Relaxed structures: Fm-3m Al(111) on P2/c InNbO4(110)

11 cells of Al(111) on 2 of InNbO4(110), with [2-31] along [1-10]; the film is strained by +3.6% and −0.5% in the plane and −1.0% along its normal. The learned potential PET-MAD placed the film on the substrate, for up to three pairs of terminations. DFT then relaxed up to 6 Å on each side of the interface, with the rest of the substrate held and the rest of the film rigid, and the same atoms of each slab alone.

The interface (Al66In20Nb20O80), relaxed in r2SCAN+rVV10:
186
Lattice="-0.0866 7.5468 0 -10.2926 0 0 0 0 46.08" pbc="T T F"
O -9.011 1.048 7.104
O -3.864 1.048 7.104
O -8.536 4.556 7.161
O -3.389 4.556 7.161
In -8.753 6.582 7.734
In -3.607 6.582 7.734
Nb -9.021 2.817 7.814
Nb -3.875 2.817 7.814
O -5.59 3.191 8.216
O -0.444 3.191 8.216
O -6.895 7.212 8.357
O -1.748 7.212 8.357
O -8.146 2.551 9.445
O -3 2.551 9.445
O -9.767 6.237 9.536
O -4.621 6.237 9.536
Nb -6.291 7.186 10.079
Nb -1.145 7.186 10.079
In -6.312 3.42 10.154
In -1.166 3.42 10.154
O -5.476 1.367 10.336
O -0.329 1.367 10.336
O -7.24 5.285 10.36
O -2.094 5.285 10.36
O -7.852 0.002 11.15
O -2.705 0.002 11.15
O -9.665 3.933 11.216
O -4.519 3.933 11.216
In -8.863 1.82 11.441
In -3.717 1.82 11.441
Nb -8.872 5.631 11.427
Nb -3.726 5.631 11.427
O -5.344 6.615 11.945
O -0.197 6.615 11.945
O -7.101 2.847 12.11
O -1.954 2.847 12.11
O -8.119 5.521 13.149
O -2.973 5.521 13.149
O -9.83 1.754 13.302
O -4.684 1.754 13.302
Nb -6.303 2.767 13.817
Nb -1.157 2.767 13.817
In -6.346 6.555 13.805
In -1.2 6.555 13.805
O -5.546 4.478 14.023
O -0.4 4.478 14.023
O -7.257 0.854 14.057
O -2.11 0.854 14.057
O -7.922 3.097 14.904
O -2.776 3.097 14.904
O -9.719 7.02 14.938
O -4.573 7.02 14.938
Nb -8.876 1.184 15.144
Nb -3.73 1.184 15.144
In -8.919 4.943 15.156
In -3.773 4.943 15.156
O -5.349 2.197 15.659
O -0.203 2.197 15.659
O -7.146 5.977 15.812
O -2 5.977 15.812
O -8.119 1.089 16.864
O -2.973 1.089 16.864
O -9.916 4.869 17.018
O -4.77 4.869 17.018
In -6.346 2.123 17.52
In -1.2 2.123 17.52
Nb -6.389 5.882 17.533
Nb -1.243 5.882 17.533
O -5.546 0.046 17.739
O -0.4 0.046 17.739
O -7.343 3.969 17.772
O -2.197 3.969 17.772
O -8.009 6.212 18.62
O -2.863 6.212 18.62
O -9.719 2.589 18.653
O -4.573 2.589 18.653
In -8.919 0.511 18.872
In -3.773 0.511 18.872
Nb -8.963 4.299 18.859
Nb -3.816 4.299 18.859
O -5.436 5.312 19.374
O -0.29 5.312 19.374
O -7.146 1.545 19.528
O -2 1.545 19.528
O -8.248 4.237 20.592
O -3.078 4.234 20.582
O -9.937 0.399 20.718
O -4.789 0.377 20.724
Nb -6.368 1.399 21.25
Nb -1.215 1.407 21.243
In -6.447 5.253 21.203
In -1.276 5.291 21.186
O -0.521 3.18 21.431
O -5.61 3.131 21.541
O -7.454 7.1 21.483
O -2.314 7.098 21.457
O -7.983 1.811 22.347
O -2.807 1.739 22.45
In -3.76 3.584 22.543
In -9.059 3.587 22.568
O -4.849 5.599 22.643
O -10.002 5.773 22.645
Nb -3.893 7.352 22.675
Nb -8.998 7.489 22.712
O -5.389 0.841 23.14
O -0.221 0.995 23.099
O -7.354 4.713 23.123
O -2.114 4.773 23.143
O -3.084 7.198 24.266
O -8.144 7.412 24.277
O -9.914 3.824 24.495
Nb -6.113 4.563 24.512
Nb -0.884 5.139 24.522
O -4.382 3.669 24.641
In -1.513 1.248 24.874
In -6.267 0.758 25.169
O -0.491 6.76 25.467
O -6.981 3.379 25.605
O -5.989 6.015 25.635
O -2.012 4.459 25.956
Al -3.654 3.657 26.352
Al -0.284 7.163 27.273
Al -6.892 3.169 27.447
Al -5.801 5.871 27.501
Al -4.833 1.264 27.563
Al -2.081 1.699 27.637
Al -9.636 2.4 27.649
Al -7.777 0.365 27.703
Al -1.212 4.474 27.674
Al -8.74 5.182 27.746
Al -3.135 6.617 27.711
Al -6.459 1.567 29.823
Al -5.569 4.266 29.812
Al -1.777 0.147 29.917
Al -9.312 0.802 29.913
Al -3.666 2.217 29.932
Al -0.896 2.884 29.918
Al -8.372 3.565 29.91
Al -2.804 4.935 29.865
Al -10.307 5.658 29.934
Al -7.44 6.331 29.914
Al -4.704 7.021 29.909
Al -3.364 0.594 32.174
Al -0.565 1.28 32.174
Al -8.058 1.966 32.174
Al -5.259 2.652 32.174
Al -2.46 3.338 32.174
Al -9.954 4.024 32.174
Al -7.154 4.71 32.174
Al -4.355 5.396 32.174
Al -1.556 6.082 32.174
Al -9.049 6.768 32.174
Al -6.25 7.454 32.174
Al -7.728 0.365 34.448
Al -4.929 1.051 34.448
Al -2.13 1.737 34.448
Al -9.623 2.423 34.448
Al -6.824 3.109 34.448
Al -4.025 3.795 34.448
Al -1.226 4.482 34.448
Al -8.719 5.168 34.448
Al -5.92 5.854 34.448
Al -3.121 6.54 34.448
Al -0.321 7.226 34.448
Al -1.823 0.123 36.717
Al -9.317 0.809 36.717
Al -6.518 1.496 36.717
Al -3.718 2.182 36.717
Al -0.919 2.868 36.717
Al -8.413 3.554 36.717
Al -5.613 4.24 36.717
Al -2.814 4.926 36.717
Al -10.308 5.612 36.717
Al -7.508 6.298 36.717
Al -4.709 6.984 36.717
Al -3.396 0.579 39.015
Al -0.597 1.266 39.015
Al -8.09 1.952 39.015
Al -5.291 2.638 39.015
Al -2.492 3.324 39.015
Al -9.985 4.01 39.015
Al -7.186 4.696 39.015
Al -4.387 5.382 39.015
Al -1.588 6.068 39.015
Al -9.081 6.754 39.015
Al -6.282 7.44 39.015

The strained slab of Fm-3m Al(111) alone (Al66), relaxed in r2SCAN+rVV10:
66
Lattice="-0.0866 7.5468 0 -10.2926 0 0 0 0 25.6" pbc="T T F"
Al -7.712 0.442 7.098
Al -4.912 1.128 7.097
Al -2.116 1.812 7.096
Al -9.608 2.498 7.097
Al -6.808 3.186 7.099
Al -4.004 3.87 7.1
Al -1.211 4.556 7.097
Al -8.702 5.244 7.097
Al -5.904 5.931 7.098
Al -3.104 6.613 7.097
Al -0.305 7.301 7.095
Al -1.793 0.21 9.395
Al -9.286 0.897 9.395
Al -6.487 1.583 9.395
Al -3.687 2.269 9.395
Al -0.888 2.955 9.395
Al -8.381 3.641 9.395
Al -5.584 4.328 9.397
Al -2.783 5.013 9.396
Al -10.276 5.699 9.396
Al -7.477 6.386 9.395
Al -4.678 7.072 9.394
Al -3.382 0.654 11.663
Al -0.583 1.34 11.663
Al -8.076 2.026 11.663
Al -5.277 2.712 11.663
Al -2.478 3.398 11.663
Al -9.971 4.084 11.663
Al -7.172 4.77 11.663
Al -4.373 5.456 11.663
Al -1.574 6.143 11.663
Al -9.067 6.829 11.663
Al -6.268 7.515 11.663
Al -7.746 0.425 13.938
Al -4.947 1.111 13.938
Al -2.148 1.797 13.938
Al -9.641 2.483 13.938
Al -6.842 3.17 13.938
Al -4.043 3.856 13.938
Al -1.243 4.542 13.938
Al -8.737 5.228 13.938
Al -5.938 5.914 13.938
Al -3.138 6.6 13.938
Al -0.339 7.286 13.938
Al -1.841 0.184 16.207
Al -9.335 0.87 16.207
Al -6.535 1.556 16.207
Al -3.736 2.242 16.207
Al -0.937 2.928 16.207
Al -8.43 3.614 16.207
Al -5.631 4.3 16.207
Al -2.832 4.986 16.207
Al -10.325 5.672 16.207
Al -7.526 6.358 16.207
Al -4.727 7.044 16.207
Al -3.414 0.64 18.505
Al -0.615 1.326 18.505
Al -8.108 2.012 18.505
Al -5.309 2.698 18.505
Al -2.51 3.384 18.505
Al -10.003 4.07 18.505
Al -7.204 4.756 18.505
Al -4.405 5.442 18.505
Al -1.606 6.128 18.505
Al -9.099 6.814 18.505
Al -6.3 7.5 18.505
